Relaxed structures: P63/mmc MoS2(0001) on Fm-3m CaTe(100)

12 cells of MoS2(0001) on 5 of CaTe(100), with [11-20] along [001]; the film is strained by +0.2% and −3.6% in the plane and +1.5% along its normal. The learned potential PET-MAD placed the film on the substrate, for up to three pairs of terminations. DFT then relaxed up to 6 Å on each side of the interface, with the rest of the substrate held and the rest of the film rigid, and the same atoms of each slab alone.

The strained slab of P63/mmc MoS2(0001) alone (48 Mo and 96 S atoms), relaxed in r2SCAN+rVV10:
144
Lattice="4.497 4.497 0 -13.491 8.994 0 0 0 35.84" pbc="T T F"
S 0.188 0.911 7.012
S 2.436 3.159 7.012
S -0.562 3.908 7.012
S -3.56 4.658 7.012
S -6.558 5.408 7.012
S 1.686 6.157 7.011
S -1.312 6.907 7.011
S -4.309 7.656 7.012
S -7.308 8.405 7.012
S -10.306 9.155 7.012
S -5.059 10.655 7.012
S -8.057 11.404 7.012
Mo 0.694 2.65 8.582
Mo -2.304 3.399 8.582
Mo -5.302 4.149 8.582
Mo 2.942 4.898 8.582
Mo -0.056 5.648 8.582
Mo -3.054 6.397 8.582
Mo -6.052 7.147 8.582
Mo -9.05 7.896 8.582
Mo -12.048 8.646 8.582
Mo -3.803 9.395 8.582
Mo -6.801 10.145 8.582
Mo -9.799 10.894 8.582
S 0.187 0.912 10.153
S 2.435 3.16 10.153
S -0.563 3.91 10.153
S -3.561 4.659 10.153
S -6.559 5.409 10.153
S 1.685 6.158 10.153
S -1.312 6.908 10.153
S -4.31 7.657 10.153
S -7.308 8.406 10.153
S -10.306 9.156 10.153
S -5.06 10.655 10.153
S -8.058 11.404 10.153
S 0.704 2.64 13.201
S -2.294 3.389 13.201
S -5.292 4.139 13.201
S 2.952 4.888 13.201
S -0.046 5.638 13.201
S -3.044 6.387 13.201
S -6.042 7.137 13.201
S -9.04 7.886 13.201
S -12.038 8.636 13.201
S -3.793 9.385 13.201
S -6.791 10.135 13.201
S -9.789 10.884 13.201
Mo 0.196 0.898 14.772
Mo 2.445 3.147 14.772
Mo -0.553 3.896 14.772
Mo -3.551 4.646 14.772
Mo -6.549 5.395 14.772
Mo 1.695 6.145 14.772
Mo -1.303 6.894 14.772
Mo -4.301 7.644 14.772
Mo -7.299 8.393 14.772
Mo -10.297 9.143 14.772
Mo -5.05 10.642 14.772
Mo -8.048 11.391 14.772
S 0.704 2.639 16.344
S -2.294 3.389 16.344
S -5.292 4.138 16.344
S 2.952 4.888 16.344
S -0.046 5.637 16.344
S -3.044 6.387 16.344
S -6.042 7.136 16.344
S -9.04 7.886 16.344
S -12.038 8.635 16.344
S -3.793 9.385 16.344
S -6.791 10.134 16.344
S -9.789 10.884 16.344
S 0.202 0.892 19.498
S 2.451 3.141 19.498
S -0.547 3.89 19.498
S -3.545 4.64 19.498
S -6.543 5.389 19.498
S 1.701 6.139 19.498
S -1.297 6.888 19.498
S -4.295 7.638 19.498
S -7.293 8.387 19.498
S -10.291 9.137 19.498
S -5.044 10.636 19.498
S -8.042 11.385 19.498
Mo 0.709 2.633 21.07
Mo -2.289 3.382 21.07
Mo -5.287 4.132 21.07
Mo 2.958 4.881 21.07
Mo -0.04 5.631 21.07
Mo -3.038 6.38 21.07
Mo -6.036 7.13 21.07
Mo -9.034 7.879 21.07
Mo -12.033 8.629 21.07
Mo -3.788 9.378 21.07
Mo -6.786 10.128 21.07
Mo -9.784 10.877 21.07
S 0.202 0.893 22.641
S 2.451 3.142 22.641
S -0.547 3.891 22.641
S -3.545 4.641 22.641
S -6.543 5.39 22.641
S 1.701 6.14 22.641
S -1.297 6.889 22.641
S -4.295 7.639 22.641
S -7.293 8.388 22.641
S -10.291 9.138 22.641
S -5.044 10.637 22.641
S -8.042 11.386 22.641
S 0.716 2.626 25.686
S -2.282 3.375 25.686
S -5.28 4.125 25.686
S 2.964 4.874 25.686
S -0.034 5.624 25.686
S -3.032 6.373 25.686
S -6.03 7.123 25.686
S -9.028 7.872 25.686
S -12.026 8.622 25.686
S -3.781 9.371 25.686
S -6.779 10.121 25.686
S -9.777 10.87 25.686
Mo 0.207 0.884 27.257
Mo 2.456 3.132 27.257
Mo -0.542 3.882 27.257
Mo -3.54 4.631 27.257
Mo -6.538 5.381 27.257
Mo 1.707 6.13 27.257
Mo -1.291 6.88 27.257
Mo -4.29 7.629 27.257
Mo -7.287 8.379 27.257
Mo -10.285 9.128 27.257
Mo -5.039 10.627 27.257
Mo -8.037 11.377 27.257
S 0.716 2.626 28.829
S -2.282 3.376 28.829
S -5.28 4.125 28.829
S 2.964 4.875 28.829
S -0.034 5.624 28.829
S -3.032 6.374 28.829
S -6.03 7.123 28.829
S -9.028 7.873 28.829
S -12.026 8.622 28.829
S -3.781 9.372 28.829
S -6.779 10.121 28.829
S -9.777 10.871 28.829
